Relaxed structures from a DFT study of AlMe3 adsorbed on fluorinated rutile TiO2(110), with 5.2 terminal F and 5.2 bridging F per nm²

They can include metastable forms and reference structures, such as a clean host or a free molecule. Learned potentials proposed many of the starting structures, and made any amorphous part.

A slab (AlC3F12H21O72Ti36), relaxed in r2SCAN+rVV10 with the first 54 atoms held:
145
Lattice="10.9719 0 0 3.3121 10.4601 0 0 0 32" pbc="T T F"
H 0.694 0.504 5
H 3.074 2.247 5
H 5.455 3.991 5
H 7.835 5.734 5
H 10.216 7.477 5
H 12.597 9.221 5
H 6.2 1.511 5.433
O 2.484 1.582 5.391
O 4.865 3.325 5.391
H 8.581 3.255 5.433
H 10.962 4.998 5.433
O 7.245 5.068 5.391
H 2.371 6.741 5.433
O 9.626 6.812 5.391
H 4.751 8.485 5.433
O 12.007 8.555 5.391
H 7.132 10.228 5.433
O 3.415 10.299 5.391
O 6.676 0.872 6.001
O 9.057 2.615 6.001
O 11.438 4.358 6.001
O 2.846 6.102 6.001
O 5.227 7.845 6.001
O 7.608 9.588 6.001
Ti 0 0 7.27
Ti 5.486 0 7.27
O 9.032 0.152 7.27
O 4.321 1.591 7.27
Ti 2.381 1.743 7.27
Ti 7.867 1.743 7.27
O 11.413 1.895 7.27
O 6.701 3.335 7.27
Ti 4.761 3.487 7.27
Ti 10.247 3.487 7.27
O 2.821 3.639 7.27
O 9.082 5.078 7.27
Ti 1.656 5.23 7.27
Ti 7.142 5.23 7.27
O 5.202 5.382 7.27
O 11.463 6.821 7.27
Ti 4.037 6.973 7.27
Ti 9.523 6.973 7.27
O 7.583 7.125 7.27
O 2.871 8.565 7.27
Ti 6.417 8.717 7.27
Ti 11.903 8.717 7.27
O 9.963 8.869 7.27
O 5.252 10.308 7.27
O 6.676 0.872 8.538
O 9.057 2.615 8.538
O 11.438 4.358 8.538
O 2.846 6.102 8.538
O 5.227 7.845 8.538
O 7.608 9.588 8.538
O 2.403 1.733 9.293
O 4.779 3.474 9.291
O 7.165 5.222 9.296
O 9.543 6.963 9.291
O 11.928 8.709 9.295
O 3.334 10.451 9.287
O 8.621 0.724 10.536
Ti 1.155 0.823 10.532
Ti 6.693 0.852 10.483
O 4.757 1.002 10.547
O 11.004 2.465 10.532
Ti 3.607 2.619 10.5
Ti 9.062 2.61 10.485
O 7.14 2.745 10.547
O 2.411 4.207 10.533
Ti 11.455 4.336 10.485
O 9.523 4.487 10.547
O 4.792 5.953 10.535
Ti 2.852 6.097 10.484
Ti 8.336 6.081 10.548
O 11.902 6.23 10.547
O 7.172 7.698 10.535
Ti 5.243 7.825 10.486
O 3.312 7.975 10.548
O 9.552 9.441 10.535
Ti 7.612 9.584 10.486
O 5.691 9.721 10.545
Ti 5.973 4.353 10.636
Ti 10.702 7.815 10.587
Ti 13.065 9.546 10.595
O 2.391 1.743 11.842
O 4.774 3.479 11.825
O 7.156 5.226 11.833
O 9.538 6.97 11.828
O 11.915 8.712 11.833
O 3.332 10.458 11.825
O 6.693 0.861 12.522
O 9.075 2.604 12.523
O 11.455 4.345 12.523
O 2.866 6.088 12.521
O 5.247 7.835 12.525
O 7.624 9.575 12.524
Ti 5.471 0.032 13.708
Ti 2.372 1.779 13.709
Ti 7.843 1.788 13.71
Ti 10.224 3.53 13.714
Ti 12.601 5.279 13.708
Ti 4.016 7.013 13.708
Ti 6.396 8.758 13.72
O 9.033 0.166 13.812
O 4.348 1.554 13.79
O 11.415 1.91 13.808
O 6.738 3.3 13.788
O 2.821 3.649 13.807
O 9.115 5.042 13.788
O 5.201 5.395 13.814
O 11.502 6.789 13.784
O 7.58 7.139 13.815
O 2.905 8.528 13.784
O 9.964 8.887 13.811
O 5.294 10.278 13.788
Ti 10.96 0.036 13.893
Ti 4.744 3.514 13.913
Ti 7.126 5.263 13.932
Ti 9.505 7.007 13.904
Ti 11.895 8.752 13.93
F 6.688 0.867 15.025
F 9.073 2.605 15.026
F 11.456 4.355 15.024
F 2.861 6.089 15.024
F 5.238 7.839 15.027
F 7.628 9.581 15.026
F 2.396 1.726 15.679
F 4.804 3.444 15.671
F 7.18 5.188 15.684
F 9.57 6.933 15.659
F 11.941 8.679 15.682
F 3.357 10.411 15.658
H 10.541 1.789 17.253
H 5.162 9.424 17.273
Al 2.097 1.511 17.463
H 11.27 3.407 17.483
H 6.848 9.828 17.615
C 11.296 2.363 17.795
C 5.813 10.094 17.842
H 3.278 3.786 17.941
H 4.423 2.397 18.082
C 3.435 2.783 18.333
H 11.09 2.311 18.867
H 5.654 9.876 18.903
H 3.236 2.732 19.403

A slab (AlC3F12H21O72Ti36), relaxed in r2SCAN+rVV10 with the first 54 atoms held:
145
Lattice="10.9719 0 0 3.3121 10.4601 0 0 0 32" pbc="T T F"
H 0.694 0.504 5
H 3.074 2.247 5
H 5.455 3.991 5
H 7.835 5.734 5
H 10.216 7.477 5
H 12.597 9.221 5
H 6.2 1.511 5.433
O 2.484 1.582 5.391
O 4.865 3.325 5.391
H 8.581 3.255 5.433
H 10.962 4.998 5.433
O 7.245 5.068 5.391
H 2.371 6.741 5.433
O 9.626 6.812 5.391
H 4.751 8.485 5.433
O 12.007 8.555 5.391
H 7.132 10.228 5.433
O 3.415 10.299 5.391
O 6.676 0.872 6.001
O 9.057 2.615 6.001
O 11.438 4.358 6.001
O 2.846 6.102 6.001
O 5.227 7.845 6.001
O 7.608 9.588 6.001
Ti 0 0 7.27
Ti 5.486 0 7.27
O 9.032 0.152 7.27
O 4.321 1.591 7.27
Ti 2.381 1.743 7.27
Ti 7.867 1.743 7.27
O 11.413 1.895 7.27
O 6.701 3.335 7.27
Ti 4.761 3.487 7.27
Ti 10.247 3.487 7.27
O 2.821 3.639 7.27
O 9.082 5.078 7.27
Ti 1.656 5.23 7.27
Ti 7.142 5.23 7.27
O 5.202 5.382 7.27
O 11.463 6.821 7.27
Ti 4.037 6.973 7.27
Ti 9.523 6.973 7.27
O 7.583 7.125 7.27
O 2.871 8.565 7.27
Ti 6.417 8.717 7.27
Ti 11.903 8.717 7.27
O 9.963 8.869 7.27
O 5.252 10.308 7.27
O 6.676 0.872 8.538
O 9.057 2.615 8.538
O 11.438 4.358 8.538
O 2.846 6.102 8.538
O 5.227 7.845 8.538
O 7.608 9.588 8.538
O 2.398 1.731 9.29
O 4.784 3.478 9.296
O 7.162 5.219 9.291
O 9.546 6.965 9.296
O 11.926 8.708 9.288
O 3.335 10.451 9.293
O 8.624 0.722 10.533
Ti 1.227 0.877 10.5
Ti 6.68 0.869 10.483
O 4.76 1.001 10.547
O 11.003 2.463 10.533
Ti 9.075 2.594 10.486
O 7.143 2.744 10.548
O 2.411 4.209 10.534
Ti 11.443 4.356 10.485
O 9.522 4.487 10.547
O 4.791 5.954 10.535
Ti 2.864 6.081 10.483
O 11.903 6.231 10.548
O 7.171 7.697 10.534
Ti 5.23 7.846 10.487
O 3.311 7.978 10.546
O 9.553 9.44 10.536
Ti 13.058 9.541 10.532
Ti 7.626 9.566 10.485
O 5.69 9.719 10.546
Ti 3.598 2.611 10.627
Ti 5.96 4.343 10.555
Ti 8.326 6.075 10.58
Ti 10.69 7.804 10.603
O 2.396 1.734 11.825
O 4.777 3.48 11.832
O 7.159 5.224 11.827
O 9.537 6.965 11.834
O 11.925 8.712 11.824
O 3.331 10.453 11.842
O 6.696 0.855 12.521
O 9.079 2.6 12.523
O 11.458 4.343 12.524
O 2.865 6.087 12.522
O 5.249 7.831 12.524
O 7.626 9.572 12.525
Ti 7.919 1.682 13.708
Ti 10.302 3.427 13.715
Ti 1.712 5.168 13.71
Ti 4.097 6.904 13.709
Ti 6.478 8.646 13.721
Ti 3.36 10.405 13.709
Ti 8.852 10.397 13.708
O 9.034 0.166 13.788
O 4.358 1.555 13.804
O 11.413 1.908 13.792
O 6.736 3.295 13.804
O 2.822 3.652 13.794
O 9.122 5.042 13.807
O 5.2 5.392 13.79
O 11.499 6.786 13.807
O 7.586 7.14 13.795
O 2.912 8.536 13.805
O 9.964 8.881 13.794
O 5.281 10.271 13.807
Ti 2.425 1.685 13.897
Ti 4.807 3.431 13.93
Ti 7.194 5.171 13.903
Ti 9.576 6.921 13.932
Ti 11.955 8.667 13.908
F 6.699 0.856 15.025
F 9.072 2.6 15.026
F 11.459 4.344 15.027
F 2.865 6.094 15.025
F 5.244 7.827 15.026
F 7.626 9.579 15.027
F 10.96 0.035 15.677
F 2.393 1.748 15.663
F 4.765 3.495 15.683
F 7.142 5.239 15.659
F 9.528 6.982 15.684
F 11.91 8.724 15.667
H 11.779 2.733 17.266
H 6.085 10.15 17.257
Al 0.274 0.246 17.464
H 10.012 2.553 17.506
H 5.178 8.677 17.611
C 10.996 2.2 17.81
C 5.249 9.745 17.834
H 12.016 10.316 17.925
H 12.974 8.796 18.083
C 12.918 9.858 18.325
H 11.117 2.363 18.883
H 5.517 9.83 18.892
H 13.017 10.037 19.395

A slab (AlC3F12H21O72Ti36), relaxed in r2SCAN+rVV10 with the first 54 atoms held:
145
Lattice="10.9719 0 0 3.3121 10.4601 0 0 0 32" pbc="T T F"
H 0.694 0.504 5
H 3.074 2.247 5
H 5.455 3.991 5
H 7.835 5.734 5
H 10.216 7.477 5
H 12.597 9.221 5
H 6.2 1.511 5.433
O 2.484 1.582 5.391
O 4.865 3.325 5.391
H 8.581 3.255 5.433
H 10.962 4.998 5.433
O 7.245 5.068 5.391
H 2.371 6.741 5.433
O 9.626 6.812 5.391
H 4.751 8.485 5.433
O 12.007 8.555 5.391
H 7.132 10.228 5.433
O 3.415 10.299 5.391
O 6.676 0.872 6.001
O 9.057 2.615 6.001
O 11.438 4.358 6.001
O 2.846 6.102 6.001
O 5.227 7.845 6.001
O 7.608 9.588 6.001
Ti 0 0 7.27
Ti 5.486 0 7.27
O 9.032 0.152 7.27
O 4.321 1.591 7.27
Ti 2.381 1.743 7.27
Ti 7.867 1.743 7.27
O 11.413 1.895 7.27
O 6.701 3.335 7.27
Ti 4.761 3.487 7.27
Ti 10.247 3.487 7.27
O 2.821 3.639 7.27
O 9.082 5.078 7.27
Ti 1.656 5.23 7.27
Ti 7.142 5.23 7.27
O 5.202 5.382 7.27
O 11.463 6.821 7.27
Ti 4.037 6.973 7.27
Ti 9.523 6.973 7.27
O 7.583 7.125 7.27
O 2.871 8.565 7.27
Ti 6.417 8.717 7.27
Ti 11.903 8.717 7.27
O 9.963 8.869 7.27
O 5.252 10.308 7.27
O 6.676 0.872 8.538
O 9.057 2.615 8.538
O 11.438 4.358 8.538
O 2.846 6.102 8.538
O 5.227 7.845 8.538
O 7.608 9.588 8.538
O 2.403 1.734 9.293
O 4.779 3.473 9.291
O 7.165 5.222 9.296
O 9.543 6.962 9.292
O 11.927 8.709 9.295
O 3.335 10.45 9.288
O 8.621 0.724 10.535
Ti 1.155 0.822 10.532
Ti 6.693 0.852 10.483
O 4.758 1.002 10.547
O 11.005 2.465 10.532
Ti 3.607 2.617 10.499
Ti 9.063 2.61 10.486
O 7.141 2.745 10.548
O 2.411 4.207 10.533
Ti 11.456 4.336 10.486
O 9.523 4.487 10.548
O 4.792 5.952 10.533
Ti 2.852 6.096 10.484
Ti 8.335 6.08 10.549
O 11.902 6.23 10.548
O 7.172 7.698 10.535
Ti 5.243 7.824 10.485
O 3.312 7.975 10.549
O 9.552 9.44 10.535
Ti 7.613 9.583 10.485
O 5.691 9.72 10.546
Ti 5.972 4.352 10.636
Ti 10.701 7.814 10.587
Ti 13.065 9.545 10.595
O 0.018 0.001 11.825
O 2.394 1.74 11.843
O 4.772 3.482 11.825
O 7.156 5.225 11.833
O 9.538 6.969 11.828
O 11.916 8.71 11.834
O 6.696 0.861 12.521
O 9.077 2.604 12.525
O 11.454 4.345 12.524
O 2.866 6.088 12.522
O 5.246 7.831 12.523
O 7.625 9.576 12.523
Ti 5.467 0.04 13.706
Ti 2.367 1.782 13.709
Ti 7.846 1.786 13.71
Ti 10.222 3.535 13.719
Ti 12.598 5.283 13.71
Ti 4.016 7.012 13.709
Ti 6.395 8.758 13.713
O 9.031 0.166 13.809
O 4.357 1.557 13.783
O 11.422 1.912 13.812
O 6.737 3.3 13.791
O 2.818 3.644 13.814
O 9.114 5.041 13.789
O 5.202 5.396 13.813
O 11.502 6.789 13.785
O 7.58 7.139 13.813
O 2.908 8.53 13.788
O 9.965 8.887 13.811
O 5.288 10.272 13.784
Ti 10.962 0.035 13.894
Ti 4.744 3.516 13.913
Ti 7.126 5.261 13.933
Ti 9.502 7.013 13.904
Ti 11.893 8.754 13.93
F 6.687 0.866 15.025
F 9.074 2.603 15.027
F 11.454 4.357 15.026
F 2.861 6.09 15.025
F 5.24 7.84 15.026
F 7.626 9.584 15.025
F 2.443 1.663 15.675
F 4.796 3.453 15.671
F 7.177 5.194 15.685
F 9.566 6.935 15.659
F 11.943 8.678 15.682
F 3.342 10.434 15.661
H 10.669 2.08 17.287
H 4.86 9.44 17.281
Al 2.179 1.446 17.464
H 6.644 9.557 17.452
H 11.623 3.516 17.66
H 4.745 1.725 17.843
C 5.684 9.938 17.798
C 11.523 2.446 17.865
H 3.853 3.27 18.097
C 3.877 2.198 18.297
H 11.256 2.353 18.922
H 5.599 9.779 18.875
H 3.817 1.981 19.363

A slab (AlC3F12H21O72Ti36), relaxed in r2SCAN+rVV10 with the first 54 atoms held:
145
Lattice="10.9719 0 0 3.3121 10.4601 0 0 0 32" pbc="T T F"
H 0.694 0.504 5
H 3.074 2.247 5
H 5.455 3.991 5
H 7.835 5.734 5
H 10.216 7.477 5
H 12.597 9.221 5
H 6.2 1.511 5.433
O 2.484 1.582 5.391
O 4.865 3.325 5.391
H 8.581 3.255 5.433
H 10.962 4.998 5.433
O 7.245 5.068 5.391
H 2.371 6.741 5.433
O 9.626 6.812 5.391
H 4.751 8.485 5.433
O 12.007 8.555 5.391
H 7.132 10.228 5.433
O 3.415 10.299 5.391
O 6.676 0.872 6.001
O 9.057 2.615 6.001
O 11.438 4.358 6.001
O 2.846 6.102 6.001
O 5.227 7.845 6.001
O 7.608 9.588 6.001
Ti 0 0 7.27
Ti 5.486 0 7.27
O 9.032 0.152 7.27
O 4.321 1.591 7.27
Ti 2.381 1.743 7.27
Ti 7.867 1.743 7.27
O 11.413 1.895 7.27
O 6.701 3.335 7.27
Ti 4.761 3.487 7.27
Ti 10.247 3.487 7.27
O 2.821 3.639 7.27
O 9.082 5.078 7.27
Ti 1.656 5.23 7.27
Ti 7.142 5.23 7.27
O 5.202 5.382 7.27
O 11.463 6.821 7.27
Ti 4.037 6.973 7.27
Ti 9.523 6.973 7.27
O 7.583 7.125 7.27
O 2.871 8.565 7.27
Ti 6.417 8.717 7.27
Ti 11.903 8.717 7.27
O 9.963 8.869 7.27
O 5.252 10.308 7.27
O 6.676 0.872 8.538
O 9.057 2.615 8.538
O 11.438 4.358 8.538
O 2.846 6.102 8.538
O 5.227 7.845 8.538
O 7.608 9.588 8.538
O 2.401 1.731 9.292
O 4.782 3.476 9.287
O 7.16 5.218 9.295
O 9.545 6.964 9.291
O 11.922 8.705 9.295
O 3.337 10.453 9.291
O 8.623 0.724 10.534
Ti 1.196 0.852 10.499
Ti 6.699 0.857 10.485
O 4.759 1.004 10.545
O 11.006 2.466 10.533
Ti 3.647 2.648 10.533
Ti 9.069 2.614 10.484
O 7.143 2.746 10.549
O 2.413 4.208 10.531
Ti 11.462 4.341 10.486
O 9.524 4.489 10.547
O 4.793 5.954 10.535
Ti 2.859 6.102 10.485
O 11.905 6.231 10.548
O 7.174 7.699 10.535
Ti 5.25 7.829 10.483
Ti 10.751 7.85 10.547
O 3.313 7.977 10.547
O 9.554 9.442 10.535
Ti 7.62 9.589 10.486
O 5.694 9.722 10.547
Ti 6.021 4.387 10.593
Ti 8.384 6.117 10.588
Ti 13.112 9.58 10.637
O 2.394 1.744 11.842
O 4.772 3.479 11.825
O 7.159 5.228 11.833
O 9.537 6.969 11.828
O 11.919 8.713 11.833
O 3.331 10.457 11.826
O 6.693 0.859 12.524
O 9.077 2.602 12.521
O 11.458 4.347 12.523
O 2.864 6.09 12.523
O 5.244 7.835 12.522
O 7.628 9.578 12.524
Ti 5.466 0.042 13.721
Ti 2.364 1.773 13.709
Ti 7.848 1.783 13.707
Ti 10.222 3.536 13.709
Ti 12.606 5.275 13.714
Ti 4.015 7.017 13.711
Ti 6.404 8.749 13.707
O 9.034 0.167 13.814
O 4.352 1.553 13.789
O 11.418 1.909 13.809
O 6.739 3.301 13.785
O 2.819 3.649 13.809
O 9.115 5.04 13.784
O 5.202 5.396 13.81
O 11.501 6.789 13.788
O 7.579 7.14 13.81
O 2.908 8.529 13.788
O 9.966 8.885 13.815
O 5.292 10.279 13.789
Ti 10.966 0.034 13.914
Ti 4.745 3.519 13.893
Ti 7.126 5.258 13.93
Ti 9.511 7.011 13.904
Ti 11.892 8.752 13.932
F 6.693 0.868 15.026
F 9.077 2.607 15.024
F 11.449 4.35 15.025
F 2.864 6.092 15.026
F 5.241 7.842 15.025
F 7.621 9.576 15.026
F 2.415 1.722 15.679
F 4.803 3.448 15.659
F 7.18 5.193 15.682
F 9.561 6.927 15.66
F 11.946 8.678 15.684
F 3.353 10.418 15.672
H 5.244 1.448 17.243
H 3.156 4.429 17.256
Al 2.729 1.924 17.462
H 1.403 4.173 17.512
H 7.7 10.403 17.595
C 4.424 1.012 17.82
C 2.404 3.861 17.81
H 11.195 1.422 17.99
H 4.549 10.39 18.059
C 1.151 0.979 18.345
H 4.687 1.105 18.878
H 2.527 4.043 18.88
H 1.286 1.122 19.416

A slab (AlC3F12H21O72Ti36), relaxed in r2SCAN+rVV10 with the first 54 atoms held:
145
Lattice="10.9719 0 0 3.3121 10.4601 0 0 0 32" pbc="T T F"
H 0.694 0.504 5
H 3.074 2.247 5
H 5.455 3.991 5
H 7.835 5.734 5
H 10.216 7.477 5
H 12.597 9.221 5
H 6.2 1.511 5.433
O 2.484 1.582 5.391
O 4.865 3.325 5.391
H 8.581 3.255 5.433
H 10.962 4.998 5.433
O 7.245 5.068 5.391
H 2.371 6.741 5.433
O 9.626 6.812 5.391
H 4.751 8.485 5.433
O 12.007 8.555 5.391
H 7.132 10.228 5.433
O 3.415 10.299 5.391
O 6.676 0.872 6.001
O 9.057 2.615 6.001
O 11.438 4.358 6.001
O 2.846 6.102 6.001
O 5.227 7.845 6.001
O 7.608 9.588 6.001
Ti 0 0 7.27
Ti 5.486 0 7.27
O 9.032 0.152 7.27
O 4.321 1.591 7.27
Ti 2.381 1.743 7.27
Ti 7.867 1.743 7.27
O 11.413 1.895 7.27
O 6.701 3.335 7.27
Ti 4.761 3.487 7.27
Ti 10.247 3.487 7.27
O 2.821 3.639 7.27
O 9.082 5.078 7.27
Ti 1.656 5.23 7.27
Ti 7.142 5.23 7.27
O 5.202 5.382 7.27
O 11.463 6.821 7.27
Ti 4.037 6.973 7.27
Ti 9.523 6.973 7.27
O 7.583 7.125 7.27
O 2.871 8.565 7.27
Ti 6.417 8.717 7.27
Ti 11.903 8.717 7.27
O 9.963 8.869 7.27
O 5.252 10.308 7.27
O 6.676 0.872 8.538
O 9.057 2.615 8.538
O 11.438 4.358 8.538
O 2.846 6.102 8.538
O 5.227 7.845 8.538
O 7.608 9.588 8.538
O 2.403 1.736 9.284
O 4.784 3.479 9.283
O 7.164 5.222 9.282
O 9.546 6.966 9.28
O 11.926 8.71 9.283
O 3.336 10.453 9.283
O 8.618 0.723 10.534
Ti 6.681 0.859 10.491
O 4.759 0.999 10.543
O 11 2.466 10.533
Ti 9.063 2.6 10.494
O 7.141 2.742 10.543
O 2.409 4.21 10.534
Ti 11.442 4.345 10.493
O 9.521 4.485 10.542
O 4.79 5.954 10.534
Ti 2.851 6.086 10.494
O 11.902 6.229 10.541
O 7.17 7.698 10.535
Ti 5.231 7.831 10.492
O 3.311 7.973 10.543
O 9.549 9.44 10.535
Ti 7.613 9.573 10.494
O 5.692 9.716 10.543
Ti 1.16 0.828 10.57
Ti 3.54 2.57 10.576
Ti 5.92 4.315 10.572
Ti 8.301 6.056 10.572
Ti 10.684 7.803 10.566
Ti 13.063 9.544 10.578
O 2.4 1.73 11.826
O 4.777 3.477 11.825
O 7.159 5.22 11.822
O 9.539 6.963 11.819
O 11.92 8.706 11.822
O 3.329 10.451 11.825
O 6.689 0.861 12.521
O 9.074 2.602 12.52
O 11.454 4.346 12.52
O 2.863 6.089 12.52
O 5.243 7.837 12.522
O 7.62 9.581 12.532
Ti 7.936 1.664 13.711
Ti 10.313 3.409 13.71
Ti 1.721 5.15 13.709
Ti 4.101 6.889 13.713
Ti 6.476 8.633 13.707
Ti 8.869 10.385 13.706
O 9.026 0.165 13.767
O 4.358 1.552 13.822
O 11.413 1.912 13.771
O 6.737 3.297 13.81
O 2.817 3.652 13.77
O 9.117 5.037 13.798
O 5.202 5.399 13.767
O 11.502 6.785 13.799
O 7.58 7.141 13.77
O 2.908 8.527 13.811
O 9.961 8.883 13.77
O 5.289 10.269 13.823
Ti 2.434 1.679 13.904
Ti 4.819 3.419 13.898
Ti 7.199 5.164 13.902
Ti 9.581 6.904 13.881
Ti 11.959 8.65 13.903
Ti 3.368 10.393 13.899
F 6.705 0.849 15.017
F 9.079 2.596 15.02
F 11.457 4.343 15.019
F 2.867 6.082 15.02
F 5.25 7.816 15.018
F 7.643 9.553 15.052
F 10.927 0.054 15.649
F 4.736 3.554 15.648
F 9.514 6.997 15.636
F 2.363 1.782 15.659
F 7.131 5.272 15.655
F 11.879 8.749 15.656
H 4.704 1.514 17.027
H 5.257 9.958 17.017
H 6.238 0.856 17.629
H 5.411 8.29 17.604
C 5.158 0.871 17.785
C 5.724 9.322 17.774
Al 7.66 9.557 17.86
H 8.371 7.079 18.043
H 9.806 8.13 18.032
C 8.779 8.03 18.387
H 4.984 1.368 18.747
H 5.294 9.63 18.734
H 8.8 8.015 19.483

A slab (AlC3F12H21O72Ti36), relaxed in r2SCAN+rVV10 with the first 54 atoms held:
145
Lattice="10.9719 0 0 3.3121 10.4601 0 0 0 32" pbc="T T F"
H 0.694 0.504 5
H 3.074 2.247 5
H 5.455 3.991 5
H 7.835 5.734 5
H 10.216 7.477 5
H 12.597 9.221 5
H 6.2 1.511 5.433
O 2.484 1.582 5.391
O 4.865 3.325 5.391
H 8.581 3.255 5.433
H 10.962 4.998 5.433
O 7.245 5.068 5.391
H 2.371 6.741 5.433
O 9.626 6.812 5.391
H 4.751 8.485 5.433
O 12.007 8.555 5.391
H 7.132 10.228 5.433
O 3.415 10.299 5.391
O 6.676 0.872 6.001
O 9.057 2.615 6.001
O 11.438 4.358 6.001
O 2.846 6.102 6.001
O 5.227 7.845 6.001
O 7.608 9.588 6.001
Ti 0 0 7.27
Ti 5.486 0 7.27
O 9.032 0.152 7.27
O 4.321 1.591 7.27
Ti 2.381 1.743 7.27
Ti 7.867 1.743 7.27
O 11.413 1.895 7.27
O 6.701 3.335 7.27
Ti 4.761 3.487 7.27
Ti 10.247 3.487 7.27
O 2.821 3.639 7.27
O 9.082 5.078 7.27
Ti 1.656 5.23 7.27
Ti 7.142 5.23 7.27
O 5.202 5.382 7.27
O 11.463 6.821 7.27
Ti 4.037 6.973 7.27
Ti 9.523 6.973 7.27
O 7.583 7.125 7.27
O 2.871 8.565 7.27
Ti 6.417 8.717 7.27
Ti 11.903 8.717 7.27
O 9.963 8.869 7.27
O 5.252 10.308 7.27
O 6.676 0.872 8.538
O 9.057 2.615 8.538
O 11.438 4.358 8.538
O 2.846 6.102 8.538
O 5.227 7.845 8.538
O 7.608 9.588 8.538
O 2.392 1.74 9.302
O 4.778 3.487 9.303
O 7.159 5.228 9.307
O 9.535 6.972 9.315
O 11.917 8.716 9.315
O 3.325 10.456 9.306
Ti 3.584 2.615 10.441
Ti 1.126 0.805 10.531
Ti 6.681 0.876 10.473
O 4.75 1.017 10.521
O 11.008 2.467 10.549
Ti 9.073 2.606 10.479
O 7.134 2.757 10.541
O 2.415 4.205 10.549
Ti 6.051 4.412 10.533
Ti 11.446 4.356 10.481
O 9.516 4.496 10.55
O 4.79 5.947 10.549
Ti 2.855 6.1 10.481
O 11.898 6.238 10.547
Ti 5.24 7.833 10.48
Ti 10.724 7.847 10.527
Ti 7.611 9.591 10.473
O 5.683 9.728 10.541
O 8.614 0.726 10.559
O 7.173 7.704 10.559
O 3.307 7.983 10.55
O 9.547 9.448 10.559
Ti 8.387 6.125 10.662
Ti 13.07 9.555 10.662
O 0.019 0.003 11.846
O 7.147 5.223 11.847
O 2.436 1.728 11.856
O 4.772 3.44 11.861
O 9.54 6.972 11.855
O 11.914 8.711 11.854
O 6.639 0.909 12.532
O 9.06 2.628 12.528
O 11.436 4.362 12.523
O 2.857 6.114 12.525
O 5.227 7.851 12.529
O 7.596 9.644 12.532
Ti 7.885 1.749 13.724
Ti 2.302 1.752 13.665
Ti 10.232 3.527 13.721
Ti 4.788 3.57 13.67
Ti 1.669 5.225 13.718
Ti 4.017 7.008 13.723
Ti 6.419 8.711 13.725
Ti 8.851 10.401 13.695
O 9.015 0.191 13.803
O 11.41 1.934 13.829
O 2.813 3.66 13.79
O 9.098 5.056 13.837
O 5.179 5.403 13.836
O 11.489 6.801 13.826
O 7.565 7.163 13.807
O 2.9 8.552 13.84
O 9.948 8.902 13.807
O 6.707 3.323 13.858
Ti 9.539 6.964 13.947
Ti 11.919 8.708 13.947
O 5.272 10.306 13.85
Ti 10.966 0.009 13.983
Ti 7.147 5.247 13.987
O 4.347 1.57 14.161
F 9.065 2.618 15.044
F 11.448 4.366 15.038
F 2.852 6.099 15.043
F 5.235 7.851 15.045
F 6.708 0.86 15.052
F 7.621 9.569 15.055
F 10.96 0.037 15.739
F 7.135 5.26 15.741
F 9.518 6.999 15.704
F 11.888 8.748 15.704
F 2.427 1.816 15.754
F 4.664 3.466 15.775
Al 4.142 1.83 16.028
H 2.308 4.232 17.092
H 5.617 0.2 17.32
H 11.389 2.546 17.278
C 4.795 0.876 17.554
H 10.838 4.156 17.742
H 3.994 0.28 17.998
C 11.517 3.345 18.01
C 1.987 3.833 18.056
H 5.152 1.575 18.315
H 2.67 3.023 18.335
H 2.12 4.627 18.793
H 11.202 2.956 18.98
